Relaxed point defects in SrSbCs (P4/nmm)

Each is one defect in a periodic cell, named by the atoms that it adds and removes. Nearby atoms may have rearranged, and its site needn't be the most stable one. Unless it was free, the lattice is the bulk crystal's, which may come from another functional.

Sb in place of one Sr atom (Cs16Sb17Sr15, charge -3), relaxed in r2SCAN+rVV10:
48
Lattice="0 11.3443 -8.7952 11.3443 0 -8.7952 -11.3443 0 -8.7952" pbc="T T T"
Cs -1.439 9.891 -23.075
Cs 1.483 7.094 -20.906
Sb -1.341 4.254 -19.291
Sb 4.287 9.994 -19.298
Sb -1.503 9.947 -19.238
Sr 1.651 4.123 -17.656
Sr 4.281 7.113 -17.681
Sr -9.687 10.062 -17.657
Sr -1.31 1.418 -17.598
Sr -4.194 4.256 -17.597
Sr -1.406 7.098 -17.598
Sr 1.413 9.916 -17.605
Sr 7.148 9.917 -17.596
Sr -4.519 10.129 -17.575
Sb 7.091 7.026 -15.939
Sb -4.255 7.149 -15.936
Sb 1.454 7.056 -15.939
Sb 0.965 1.42 -15.291
Cs -7.061 4.428 -14.55
Cs 4.283 9.75 -14.551
Cs -7.129 10.326 -14.353
Cs 4.2 3.854 -14.337
Cs -1.466 4.264 -14.282
Cs -1.378 9.996 -14.327
Cs 7.106 7.047 -12.097
Cs -4.223 7.123 -12.097
Cs 1.475 7.077 -12.113
Cs -4.634 1.405 -11.994
Cs 7.222 1.41 -11.91
Cs 1.332 1.416 -11.682
Sb -7.015 4.613 -10.905
Sb 4.325 9.554 -10.905
Sb 4.287 4.179 -10.496
Sb -1.34 9.924 -10.489
Sb -1.5 4.226 -10.439
Sr 4.28 7.059 -8.885
Sr -4.524 4.041 -8.778
Sr 1.413 4.26 -8.804
Sr -1.401 7.076 -8.804
Sr -1.427 1.415 -8.731
Sr 4.305 1.413 -8.733
Sb -8.122 1.426 -8.303
Sb 1.463 1.414 -7.087
Sb 7.156 1.413 -7.071
Sb 1.457 7.124 -7.143
Sb -3.983 1.41 -6.805
Cs -1.406 4.198 -5.532
Cs 2.01 1.418 -3.256

Sb in place of one Sr atom (Cs16Sb17Sr15, charge -5), relaxed in r2SCAN+rVV10:
48
Lattice="0 11.3443 -8.7952 11.3443 0 -8.7952 -11.3443 0 -8.7952" pbc="T T T"
Cs -1.393 9.907 -23.087
Cs 1.409 7.08 -20.889
Sb 4.259 9.982 -19.287
Sb -1.297 4.219 -19.207
Sb -1.533 9.965 -19.209
Sr 4.256 7.076 -17.713
Sr 1.912 3.766 -17.59
Sr -4.217 4.289 -17.588
Sr -1.419 7.093 -17.593
Sr 1.388 9.892 -17.595
Sr 7.129 9.895 -17.592
Sr -9.437 10.413 -17.595
Sr -4.743 10.42 -17.595
Sr -1.399 1.421 -17.467
Sb 1.454 6.976 -15.979
Sb 7.061 6.974 -15.984
Sb -4.289 7.212 -15.972
Sb 0.909 1.422 -15.295
Cs -7.09 4.466 -14.668
Cs 4.26 9.716 -14.67
Cs 4.251 3.635 -14.27
Cs -1.409 4.263 -14.291
Cs -1.423 9.913 -14.288
Cs -7.086 10.456 -14.28
Cs -4.812 1.417 -12.108
Cs -4.224 7.06 -12.093
Cs 1.415 7.1 -12.108
Cs 7.098 7.087 -12.105
Cs 1.212 1.414 -11.72
Cs 7.307 1.413 -11.721
Sb -7.089 4.766 -11.092
Sb 4.263 9.413 -11.092
Sb 4.259 4.198 -10.488
Sb -1.529 4.211 -10.41
Sb -1.291 9.968 -10.412
Sr 4.261 7.102 -8.92
Sb -7.089 1.418 -8.799
Sr 4.26 1.417 -8.792
Sr -4.739 3.764 -8.793
Sr 1.391 4.284 -8.795
Sr -1.408 7.09 -8.8
Sr -1.43 1.414 -8.67
Sb 1.464 7.206 -7.18
Sb 1.475 1.415 -7.102
Sb 7.042 1.419 -7.099
Sb -3.741 1.411 -6.5
Cs -1.439 4.273 -5.496
Cs 1.984 1.423 -3.312

Sb in place of one Sr atom (Cs16Sb17Sr15, charge -2, atomic moments summing to 0.4 μB), relaxed in r2SCAN+rVV10:
48
Lattice="0 11.3443 -8.7952 11.3443 0 -8.7952 -11.3443 0 -8.7952" pbc="T T T"
Cs -1.38 9.948 -23.105
Cs 1.36 6.996 -20.877
Sb -1.282 4.229 -19.271
Sb 4.258 10.044 -19.267
Sb -1.541 9.936 -19.245
Sr 4.257 7.152 -17.737
Sr -1.375 1.416 -17.613
Sr 1.795 4.038 -17.595
Sr -4.193 4.244 -17.617
Sr -1.402 7.074 -17.58
Sr 1.365 9.918 -17.603
Sr 7.155 9.93 -17.621
Sr -9.546 10.144 -17.605
Sr -4.591 10.088 -17.616
Sb 1.47 7.022 -15.95
Sb 7.065 7.043 -15.956
Sb -4.281 7.136 -15.952
Sb 1.173 1.418 -15.556
Cs -7.077 4.435 -14.578
Cs 4.27 9.748 -14.577
Cs -1.395 4.213 -14.309
Cs -1.472 9.998 -14.337
Cs 4.266 4.346 -14.228
Cs -7.078 9.827 -14.239
Cs -4.16 7.012 -12.093
Cs 7.17 7.147 -12.09
Cs 1.358 7.166 -12.091
Cs -4.704 1.41 -11.985
Cs 7.049 1.403 -11.948
Cs 1.441 1.413 -11.845
Sb -7.063 4.62 -10.941
Sb 4.273 9.548 -10.947
Sb 4.257 4.127 -10.469
Sb -1.279 9.951 -10.476
Sb -1.529 4.242 -10.443
Sr 4.26 7.02 -8.943
Sr -1.503 1.416 -8.781
Sr -4.586 4.089 -8.818
Sr 1.37 4.254 -8.797
Sr -1.395 7.107 -8.786
Sr 4.258 1.415 -8.646
Sb -7.408 1.423 -7.897
Sb 1.473 7.162 -7.153
Sb 1.355 1.411 -7.059
Sb 7.152 1.413 -7.056
Sb -4.2 1.416 -6.893
Cs -1.491 4.196 -5.543
Cs 1.904 1.42 -3.202

Sb in place of one Sr atom (Cs16Sb17Sr15, charge -4, atomic moments summing to 0.3 μB), relaxed in r2SCAN+rVV10:
48
Lattice="0 11.3443 -8.7952 11.3443 0 -8.7952 -11.3443 0 -8.7952" pbc="T T T"
Cs -1.344 9.876 -23.093
Cs 1.437 6.989 -20.864
Sb 4.259 9.895 -19.29
Sb -1.331 4.226 -19.194
Sb -1.559 9.976 -19.214
Sr 4.255 6.994 -17.693
Sr -4.232 4.293 -17.563
Sr -1.455 7.114 -17.586
Sr 1.383 9.88 -17.611
Sr 7.132 9.876 -17.604
Sr -9.437 10.453 -17.632
Sr -4.742 10.46 -17.625
Sr -1.425 1.407 -17.46
Sr 1.716 3.872 -17.525
Sb 1.438 6.983 -15.976
Sb 7.07 6.979 -15.977
Sb -4.306 7.231 -15.943
Sb 0.963 1.401 -15.339
Cs -7.088 4.413 -14.621
Cs 4.255 9.734 -14.631
Cs 4.259 3.697 -14.317
Cs -1.396 4.238 -14.275
Cs -1.473 9.888 -14.3
Cs -7.079 10.373 -14.302
Cs -4.679 1.379 -12.128
Cs -4.245 6.967 -12.064
Cs 1.427 7.123 -12.09
Cs 7.086 7.117 -12.089
Cs 1.228 1.422 -11.743
Cs 7.291 1.422 -11.74
Sb -7.096 4.503 -10.981
Sb 4.258 9.478 -11.039
Sb 4.264 4.208 -10.487
Sb -1.498 4.219 -10.403
Sb -1.276 9.971 -10.416
Sb -7.087 1.818 -9.065
Sr 4.262 7.121 -8.906
Sr 4.262 1.388 -8.835
Sr 1.41 4.287 -8.779
Sr -1.377 7.105 -8.788
Sr -1.401 1.406 -8.661
Sr -4.549 3.875 -8.731
Sb 1.48 7.22 -7.156
Sb 1.493 1.399 -7.116
Sb 7.028 1.4 -7.109
Sb -3.79 1.409 -6.541
Cs -1.438 4.255 -5.473
Cs 1.841 1.397 -3.336

Cs in place of one Sb atom (Cs17Sb15Sr16, charge +2), relaxed in r2SCAN+rVV10:
48
Lattice="0 11.3443 -8.7952 11.3443 0 -8.7952 -11.3443 0 -8.7952" pbc="T T T"
Cs -1.467 9.157 -23.151
Cs 1.536 7.054 -20.898
Sb -1.37 9.987 -19.46
Sb -1.371 4.266 -19.356
Sb 4.384 9.946 -19.317
Sb -7.153 9.958 -19.312
Sr -1.376 7.172 -17.748
Sr -4.225 9.979 -17.729
Sr 1.476 9.967 -17.704
Sr -4.159 4.27 -17.554
Sr 1.398 4.286 -17.602
Sr 4.298 7.09 -17.644
Sr 7.18 9.904 -17.556
Sb 7.144 6.992 -15.956
Sb -4.199 7.183 -15.959
Sb 1.45 7.143 -15.949
Cs -7.125 4.343 -14.376
Cs 4.508 4.457 -14.365
Cs -6.815 9.713 -14.353
Cs 4.21 9.842 -14.385
Cs -1.374 9.999 -14.384
Cs -1.463 5.064 -14.324
Cs -1.275 1.433 -13.297
Cs -4.886 1.406 -12.101
Cs 2.214 1.413 -12.111
Cs 7.155 1.421 -12.101
Cs 7.074 7.01 -12.068
Cs 1.557 7.13 -12.097
Cs -4.283 7.144 -12.049
Sb -1.368 4.192 -10.652
Sb -7.153 4.212 -10.507
Sb 4.387 4.23 -10.525
Sb -1.369 9.906 -10.548
Sr 9.969 1.417 -8.914
Sr -4.224 4.193 -8.925
Sr 1.48 4.207 -8.907
Sr -1.375 7.003 -8.943
Sr -1.378 1.415 -8.833
Sr 4.3 7.085 -8.85
Sr 1.407 9.891 -8.803
Sr -7.16 1.41 -8.725
Sr 4.393 1.416 -8.7
Sb 1.449 7.034 -7.153
Sb -4.272 1.413 -7.132
Sb 1.482 1.414 -7.141
Sb 7.249 1.413 -7.03
Cs -1.368 4.176 -5.598
Cs 1.418 1.417 -3.349

Cs in place of one Sb atom (Cs17Sb15Sr16, charge +4), relaxed in r2SCAN+rVV10:
48
Lattice="0 11.3443 -8.7952 11.3443 0 -8.7952 -11.3443 0 -8.7952" pbc="T T T"
Cs -1.641 9.533 -23.124
Cs 1.435 7.124 -20.937
Sb -1.454 4.214 -19.394
Sb -1.392 9.792 -19.303
Sb 4.233 9.767 -19.283
Sb -7.155 9.972 -19.333
Sr 1.413 4.427 -17.94
Sr -4.257 9.861 -17.656
Sr -1.475 7.009 -17.561
Sr 7.09 9.841 -17.622
Sr 4.294 6.996 -17.496
Sr 1.414 9.734 -17.449
Sb -4.371 7.039 -15.966
Sb 7.211 7.019 -15.94
Sb 1.385 6.852 -15.828
Cs -7.151 4.173 -14.399
Cs -2.172 4.423 -14.352
Cs -1.574 9.975 -14.396
Cs 4.395 10.041 -14.367
Cs 5.101 4.349 -14.3
Cs -6.869 9.532 -14.341
Cs 1.444 4.091 -13.229
Cs 6.93 1.22 -12.154
Cs -4.054 1.299 -12.157
Cs 1.409 7.741 -12.212
Cs -4.342 7.092 -12.05
Cs 7.143 7.111 -12.045
Cs 1.437 0.676 -11.882
Sb -1.347 4.169 -10.662
Sb -7.062 4.235 -10.588
Sb 4.197 4.159 -10.645
Sb -1.383 9.953 -10.547
Sr -6.845 1.439 -9.034
Sr 9.675 1.418 -9.036
Sr 4.201 7.018 -8.953
Sr -1.393 1.342 -8.874
Sr 4.241 1.333 -8.871
Sr -4.15 4.223 -8.942
Sr 6.99 4.22 -8.932
Sr -1.368 7.014 -8.945
Sr 1.403 9.789 -8.88
Sr 1.424 4.194 -8.819
Sb 1.423 1.326 -7.174
Sb -4.238 1.375 -7.151
Sb 7.085 1.381 -7.14
Sb 1.42 7.097 -7.133
Cs -1.349 4.183 -5.603
Cs 1.398 1.404 -3.459

Cs in place of one Sb atom (Cs17Sb15Sr16, charge -2), relaxed in r2SCAN+rVV10:
48
Lattice="0 11.3443 -8.7952 11.3443 0 -8.7952 -11.3443 0 -8.7952" pbc="T T T"
Cs -1.409 9.1 -23.119
Cs 1.463 6.862 -20.891
Sb -1.346 4.248 -19.466
Sb -1.471 9.881 -19.487
Sb 4.448 9.919 -19.355
Sb -7.192 9.979 -19.238
Sr 1.46 10.098 -17.913
Sr -1.371 7.106 -17.742
Sr 4.265 7.102 -17.685
Sr -4.266 9.945 -17.699
Sr -1.31 1.446 -17.569
Sr -4.044 4.217 -17.497
Sr 7.216 9.933 -17.548
Sr -9.999 9.901 -17.442
Sr 1.325 4.233 -17.336
Sb 7.116 7.028 -15.983
Sb 1.461 7.348 -16.006
Sb -4.2 7.151 -15.942
Cs -1.338 10.06 -14.469
Cs -7.122 4.242 -14.4
Cs 4.187 9.956 -14.417
Cs -6.924 9.49 -14.312
Cs 4.426 4.807 -14.236
Cs -1.331 5.307 -14.133
Cs -1.188 1.477 -13.405
Cs 2.552 1.463 -12.659
Cs 7.205 1.433 -12.141
Cs 7.161 6.987 -12.056
Cs 1.561 7.34 -12.075
Cs -4.83 1.395 -11.985
Cs -4.234 7.174 -12.026
Sb -1.554 4.216 -10.601
Sb -1.371 9.891 -10.614
Sb -7.228 4.165 -10.456
Sb 4.481 4.243 -10.494
Sr 1.448 4.072 -9.103
Sr -1.329 1.372 -8.968
Sr -1.402 6.996 -8.961
Sr 4.309 1.409 -8.787
Sr -4.329 4.167 -8.843
Sr 4.292 7.055 -8.846
Sr -7.291 1.418 -8.417
Sb -4.164 1.358 -7.153
Sb 1.418 6.852 -7.224
Sb 1.464 1.41 -7.086
Sb 7.106 1.371 -6.998
Cs -1.348 4.113 -5.721
Cs 1.444 1.437 -3.228

Cs in place of one Sb atom (Cs17Sb15Sr16, charge +3, atomic moments summing to 0.2 μB), relaxed in r2SCAN+rVV10:
48
Lattice="0 11.3443 -8.7952 11.3443 0 -8.7952 -11.3443 0 -8.7952" pbc="T T T"
Cs -1.611 9.581 -23.154
Cs 1.431 7.067 -20.916
Sb -1.445 4.202 -19.385
Sb -1.394 9.793 -19.313
Sb 4.231 9.778 -19.297
Sb -7.134 9.969 -19.344
Sr 1.414 4.287 -17.828
Sr -4.262 9.869 -17.665
Sr -1.455 6.995 -17.575
Sr 7.096 9.861 -17.642
Sr 4.281 6.99 -17.53
Sr 1.414 9.751 -17.463
Sb -4.366 7.036 -15.977
Sb 7.204 7.025 -15.962
Sb 1.398 6.869 -15.84
Cs -7.146 4.189 -14.398
Cs -2.184 4.386 -14.359
Cs -6.889 9.578 -14.36
Cs -1.573 9.96 -14.394
Cs 4.394 10.019 -14.378
Cs 5.07 4.339 -14.332
Cs 1.434 4.083 -13.28
Cs 1.416 7.723 -12.18
Cs 6.998 1.25 -12.131
Cs -4.127 1.293 -12.133
Cs -4.339 7.101 -12.058
Cs 7.157 7.113 -12.065
Cs 1.426 0.659 -11.949
Sb -1.347 4.168 -10.671
Sb 4.191 4.165 -10.665
Sb -7.068 4.219 -10.578
Sb -1.383 9.962 -10.545
Sr -4.162 4.208 -8.956
Sr 7 4.208 -8.955
Sr -1.36 7.028 -8.955
Sr 4.196 7.03 -8.961
Sr -1.389 1.343 -8.876
Sr 4.231 1.34 -8.878
Sr -6.97 1.425 -8.936
Sr 9.805 1.418 -8.927
Sr 1.421 4.199 -8.827
Sr 1.416 9.898 -8.828
Sb 1.421 1.335 -7.157
Sb -4.24 1.374 -7.162
Sb 7.08 1.382 -7.152
Sb 1.42 7.109 -7.144
Cs -1.353 4.196 -5.605
Cs 1.399 1.402 -3.423

Cs in place of one Sb atom (Cs17Sb15Sr16, charge +1, atomic moments summing to 0.1 μB), relaxed in r2SCAN+rVV10:
48
Lattice="0 11.3443 -8.7952 11.3443 0 -8.7952 -11.3443 0 -8.7952" pbc="T T T"
Cs -1.442 9.123 -23.132
Cs 1.531 7.057 -20.901
Sb -1.381 9.992 -19.462
Sb -1.39 4.296 -19.432
Sb -7.154 9.943 -19.32
Sb 4.393 9.943 -19.313
Sr -1.372 7.167 -17.754
Sr -4.239 9.975 -17.731
Sr 1.474 9.983 -17.726
Sr -1.317 1.49 -17.63
Sr -4.132 4.258 -17.559
Sr 4.278 7.084 -17.648
Sr 7.196 9.924 -17.551
Sr 1.332 4.3 -17.536
Sr -9.917 9.886 -17.511
Sb 7.135 6.994 -15.97
Sb -4.202 7.176 -15.97
Sb 1.452 7.209 -15.944
Cs -7.127 4.326 -14.368
Cs 4.458 4.449 -14.38
Cs 4.214 9.851 -14.394
Cs -1.369 10.002 -14.375
Cs -1.433 5.15 -14.266
Cs -6.8 9.666 -14.328
Cs -1.249 1.465 -13.413
Cs 2.256 1.385 -12.222
Cs -4.839 1.405 -12.074
Cs 7.192 1.427 -12.08
Cs 7.074 7.001 -12.082
Cs 1.55 7.152 -12.08
Cs -4.282 7.144 -12.048
Sb -1.393 4.181 -10.638
Sb -7.176 4.197 -10.482
Sb 4.399 4.219 -10.543
Sb -1.352 9.933 -10.515
Sr -4.249 4.181 -8.919
Sr 1.479 4.179 -8.946
Sr -1.366 7.008 -8.945
Sr 4.293 7.073 -8.861
Sr -1.387 1.408 -8.841
Sr -7.213 1.379 -8.681
Sr 4.382 1.415 -8.722
Sb 1.451 6.959 -7.165
Sb -4.273 1.404 -7.132
Sb 1.475 1.412 -7.138
Sb 7.209 1.41 -7.03
Cs -1.363 4.169 -5.654
Cs 1.413 1.42 -3.319

Sr in place of one Sb atom (Cs16Sb15Sr17, charge +1, atomic moments summing to 0.4 μB), relaxed in r2SCAN+rVV10:
48
Lattice="0 11.3443 -8.7952 11.3443 0 -8.7952 -11.3443 0 -8.7952" pbc="T T T"
Cs -1.796 9.551 -23.027
Cs 1.414 7.242 -20.88
Sb -1.491 4.359 -19.474
Sb -6.984 9.854 -19.475
Sb -1.354 9.99 -19.29
Sb 4.237 9.966 -19.245
Sr 1.315 4.252 -17.733
Sr -4.227 4.275 -17.59
Sr -7.069 7.119 -17.591
Sr -1.422 7.119 -17.646
Sr 4.223 7.065 -17.622
Sr -4.225 9.923 -17.647
Sr 7.096 9.915 -17.604
Sr 1.428 9.886 -17.488
Sb 1.398 7.005 -15.898
Sb -4.236 7.11 -15.868
Sb 7.056 7.056 -15.897
Sr 1.169 1.171 -15.059
Cs -1.448 9.898 -14.38
Cs 4.267 9.866 -14.407
Cs -7.03 4.316 -14.323
Cs 4.419 4.418 -14.303
Cs -1.656 4.555 -14.26
Cs -6.794 9.688 -14.26
Cs -4.099 1.413 -12.087
Cs 6.878 1.423 -12.125
Cs 1.426 6.877 -12.125
Cs 7.001 6.999 -12.043
Cs -4.255 7.089 -11.995
Cs 1.491 1.492 -11.35
Sb -1.482 9.863 -10.629
Sb -7.12 4.224 -10.536
Sb -1.377 4.24 -10.451
Sb 4.243 4.244 -10.432
Sr 9.843 1.462 -9.162
Sr 1.462 9.846 -9.164
Sr -7.089 1.316 -8.937
Sr -4.278 4.224 -8.828
Sr -1.428 7.098 -8.808
Sr -1.456 1.429 -8.694
Sr 4.358 1.43 -8.655
Sr 1.43 4.359 -8.653
Sb -4.335 1.398 -7.103
Sb 1.444 1.444 -7.116
Sb 7.268 1.413 -7.085
Sb 1.414 7.271 -7.085
Cs -1.479 4.267 -5.611
Cs 1.468 1.465 -3.405

Sr in place of one Sb atom (Cs16Sb15Sr17, charge +3), loosely relaxed in r2SCAN+rVV10:
48
Lattice="0 11.3443 -8.7952 11.3443 0 -8.7952 -11.3443 0 -8.7952" pbc="T T T"
Cs -1.708 9.634 -23.07
Cs 1.414 7.394 -20.925
Sb -1.49 4.307 -19.44
Sb -7.039 9.857 -19.435
Sb -1.378 9.959 -19.242
Sb 4.211 9.958 -19.247
Sr 1.416 4.453 -18.064
Sr -1.443 7.087 -17.609
Sr 4.279 7.092 -17.601
Sr -4.254 9.9 -17.613
Sr 7.085 9.905 -17.608
Sr 1.417 9.823 -17.43
Sb 1.418 6.853 -15.88
Sb -4.261 7.084 -15.872
Sb 7.1 7.09 -15.865
Sr 1.463 1.539 -15.057
Cs -7.048 4.297 -14.362
Cs 4.3 9.892 -14.358
Cs -1.745 4.575 -14.256
Cs 4.58 4.576 -14.259
Cs -6.783 9.611 -14.263
Cs -1.47 9.874 -14.349
Cs -3.955 1.41 -12.123
Cs 6.806 1.419 -12.119
Cs 1.426 6.808 -12.112
Cs -4.257 7.092 -12
Cs 7.102 7.097 -12.015
Cs 1.411 1.392 -11.304
Sb -7.017 4.314 -10.638
Sb -1.471 9.867 -10.627
Sb -1.374 4.201 -10.458
Sb 4.205 4.199 -10.462
Sr -6.895 1.412 -9.244
Sr 9.742 1.419 -9.215
Sr 1.421 9.747 -9.195
Sr -4.24 4.269 -8.81
Sr 7.075 4.267 -8.821
Sr -1.43 7.077 -8.817
Sr 4.269 7.073 -8.824
Sr -1.508 1.41 -8.639
Sr 4.338 1.41 -8.645
Sr 1.418 4.326 -8.648
Sb -4.471 1.414 -7.088
Sb 1.416 1.405 -7.111
Sb 7.294 1.415 -7.087
Sb 1.42 7.277 -7.091
Cs -1.449 4.294 -5.567
Cs 1.412 1.4 -3.443

Sr in place of one Sb atom (Cs16Sb15Sr17, charge -1, atomic moments summing to 0.8 μB), relaxed in r2SCAN+rVV10:
48
Lattice="0 11.3443 -8.7952 11.3443 0 -8.7952 -11.3443 0 -8.7952" pbc="T T T"
Cs -1.666 9.681 -23.061
Cs 1.411 7.189 -20.896
Sb -1.47 4.303 -19.477
Sb -7.04 9.873 -19.477
Sb -1.412 9.93 -19.251
Sb 4.239 9.936 -19.255
Sr 1.422 4.257 -17.726
Sr -1.406 7.049 -17.629
Sr 4.241 7.052 -17.635
Sr -4.293 9.937 -17.63
Sr 7.125 9.94 -17.637
Sr 1.415 9.879 -17.518
Sb -4.257 7.087 -15.922
Sb 1.422 7.059 -15.891
Sb 7.094 7.09 -15.928
Sr 1.44 1.44 -15.219
Cs -7.055 4.289 -14.423
Cs -1.456 9.889 -14.414
Cs 4.274 9.906 -14.422
Cs -1.671 4.502 -14.259
Cs 4.515 4.514 -14.258
Cs -6.849 9.666 -14.259
Cs -4.151 1.412 -12.101
Cs 6.988 1.419 -12.098
Cs 1.425 6.984 -12.099
Cs 7.104 7.095 -12.051
Cs -4.253 7.089 -12.036
Cs 1.408 1.405 -11.382
Sb -7.035 4.304 -10.69
Sb -1.461 9.878 -10.674
Sb -1.403 4.236 -10.461
Sb 4.243 4.24 -10.46
Sr -7.085 1.42 -8.926
Sr 9.932 1.421 -8.912
Sr 1.424 9.929 -8.909
Sr -4.287 4.238 -8.84
Sr 7.124 4.238 -8.841
Sr -1.401 7.121 -8.84
Sr 4.241 7.122 -8.843
Sr -1.462 1.412 -8.723
Sr 4.295 1.417 -8.725
Sr 1.42 4.291 -8.726
Sb -4.282 1.419 -7.095
Sb 1.416 1.414 -7.108
Sb 7.117 1.415 -7.098
Sb 1.418 7.112 -7.098
Cs -1.432 4.266 -5.626
Cs 1.422 1.405 -3.361

Sr in place of one Sb atom (Cs16Sb15Sr17, charge -3, atomic moments summing to 0.5 μB), loosely relaxed in r2SCAN+rVV10:
48
Lattice="0 11.3443 -8.7952 11.3443 0 -8.7952 -11.3443 0 -8.7952" pbc="T T T"
Cs -1.713 9.671 -22.945
Cs 1.417 7.189 -20.871
Sb -1.485 4.313 -19.508
Sb -7.043 9.853 -19.504
Sb -1.416 9.895 -19.199
Sb 4.267 9.896 -19.2
Sr 1.389 4.162 -17.655
Sr -4.196 4.236 -17.595
Sr -1.4 7.021 -17.61
Sr 4.223 7.019 -17.595
Sr -7.118 7.16 -17.576
Sr -4.306 9.934 -17.632
Sr 1.422 9.892 -17.552
Sr 7.143 9.932 -17.604
Sb -4.252 7.092 -15.897
Sb 1.411 7.094 -15.894
Sb 7.073 7.076 -15.89
Sr 1.32 1.344 -15.091
Cs -7.057 4.286 -14.451
Cs -1.449 9.901 -14.499
Cs 4.261 9.915 -14.475
Cs 4.441 4.413 -14.197
Cs -1.626 4.473 -14.176
Cs -6.835 9.736 -14.176
Cs -4.058 1.421 -12.115
Cs 6.902 1.413 -12.131
Cs 1.413 6.983 -12.102
Cs 7.04 7.036 -12.028
Cs -4.26 7.082 -12.026
Cs 1.444 1.458 -11.424
Sb -7.06 4.293 -10.685
Sb -1.496 9.836 -10.749
Sb -1.432 4.292 -10.406
Sb 4.266 4.294 -10.402
Sr 9.923 1.389 -8.968
Sr -7.128 1.39 -8.894
Sr 1.386 9.977 -8.918
Sr -1.442 1.419 -8.786
Sr 4.285 1.423 -8.773
Sr -4.316 4.23 -8.815
Sr 1.417 4.296 -8.753
Sr -1.41 7.155 -8.788
Sb -4.229 1.407 -7.121
Sb 1.419 1.421 -7.143
Sb 7.062 1.408 -7.105
Sb 1.404 7.077 -7.075
Cs -1.432 4.25 -5.679
Cs 1.448 1.433 -3.37

Sr in place of one Sb atom (Cs16Sb15Sr17, charge +2, atomic moments summing to 0.2 μB), relaxed in r2SCAN+rVV10:
48
Lattice="0 11.3443 -8.7952 11.3443 0 -8.7952 -11.3443 0 -8.7952" pbc="T T T"
Cs -2.034 9.312 -22.92
Cs 1.433 7.11 -20.838
Sb -1.365 4.365 -19.443
Sb -6.979 9.98 -19.442
Sb -1.293 10.05 -19.376
Sb 4.277 10.007 -19.228
Sr -1.373 7.173 -17.692
Sr -4.17 9.972 -17.692
Sr -4.117 4.305 -17.559
Sr 4.215 7.062 -17.644
Sr -7.039 7.228 -17.558
Sr 7.114 9.874 -17.61
Sr 1.348 4.192 -17.538
Sr 1.467 9.956 -17.539
Sb 7.01 7.01 -15.909
Sb 1.407 7.054 -15.905
Sb -4.184 7.161 -15.907
Sr 0.528 0.526 -14.998
Cs -1.383 9.962 -14.477
Cs 4.198 9.821 -14.395
Cs -6.988 4.356 -14.314
Cs 4.351 4.349 -14.236
Cs -1.6 4.6 -14.222
Cs -6.744 9.745 -14.222
Cs 6.833 1.426 -12.147
Cs 1.426 6.836 -12.148
Cs -4.235 1.434 -12.043
Cs 6.947 6.947 -12.016
Cs -4.283 7.062 -12.042
Cs 1.656 1.658 -11.393
Sb -1.576 9.768 -10.79
Sb -7.185 4.158 -10.481
Sb -1.338 4.278 -10.432
Sb 4.305 4.307 -10.307
Sr 9.824 1.37 -9.438
Sr 1.369 9.823 -9.438
Sr -4.283 4.214 -8.848
Sr -1.471 7.114 -8.815
Sr -7.153 1.348 -8.74
Sr -1.388 1.466 -8.744
Sr 4.459 1.454 -8.587
Sr 1.453 4.46 -8.587
Sb -4.289 1.406 -7.109
Sb 7.529 1.38 -7.072
Sb 1.512 1.512 -7.117
Sb 1.379 7.531 -7.072
Cs -1.522 4.198 -5.601
Cs 1.57 1.57 -3.415

Sr in place of one Sb atom (Cs16Sb15Sr17, charge -2, atomic moments summing to 0.3 μB), relaxed in r2SCAN+rVV10:
48
Lattice="0 11.3443 -8.7952 11.3443 0 -8.7952 -11.3443 0 -8.7952" pbc="T T T"
Cs -1.673 9.694 -23.027
Cs 1.426 7.218 -20.891
Sb -1.469 4.299 -19.47
Sb -7.023 9.86 -19.521
Sb -1.414 9.92 -19.246
Sb 4.256 9.898 -19.209
Sr 1.433 4.224 -17.723
Sr -1.412 7.043 -17.627
Sr 4.243 7.031 -17.599
Sr -7.102 7.147 -17.616
Sr -4.298 9.934 -17.629
Sr 7.127 9.932 -17.618
Sr 1.422 9.89 -17.548
Sb -4.257 7.095 -15.906
Sb 1.406 7.068 -15.9
Sb 7.094 7.084 -15.897
Sr 1.532 1.404 -15.08
Cs -7.073 4.281 -14.464
Cs 4.262 9.916 -14.483
Cs -1.452 9.911 -14.442
Cs -1.651 4.484 -14.237
Cs 4.508 4.457 -14.206
Cs -6.83 9.664 -14.191
Cs -4.13 1.417 -12.117
Cs 6.873 1.402 -12.124
Cs 1.429 6.986 -12.101
Cs -4.26 7.095 -12.023
Cs 7.085 7.093 -12.039
Cs 1.372 1.445 -11.428
Sb -7.032 4.313 -10.714
Sb -1.466 9.882 -10.68
Sb -1.427 4.272 -10.448
Sb 4.244 4.268 -10.432
Sr -7.061 1.414 -8.964
Sr 9.95 1.418 -8.895
Sr 1.436 9.938 -8.938
Sr -1.445 1.426 -8.776
Sr 4.277 1.41 -8.772
Sr -4.29 4.245 -8.828
Sr 7.127 4.247 -8.835
Sr 1.405 4.296 -8.754
Sr -1.406 7.129 -8.821
Sb -4.242 1.416 -7.123
Sb 1.416 1.42 -7.14
Sb 7.091 1.419 -7.114
Sb 1.416 7.108 -7.101
Cs -1.432 4.253 -5.638
Cs 1.421 1.407 -3.37
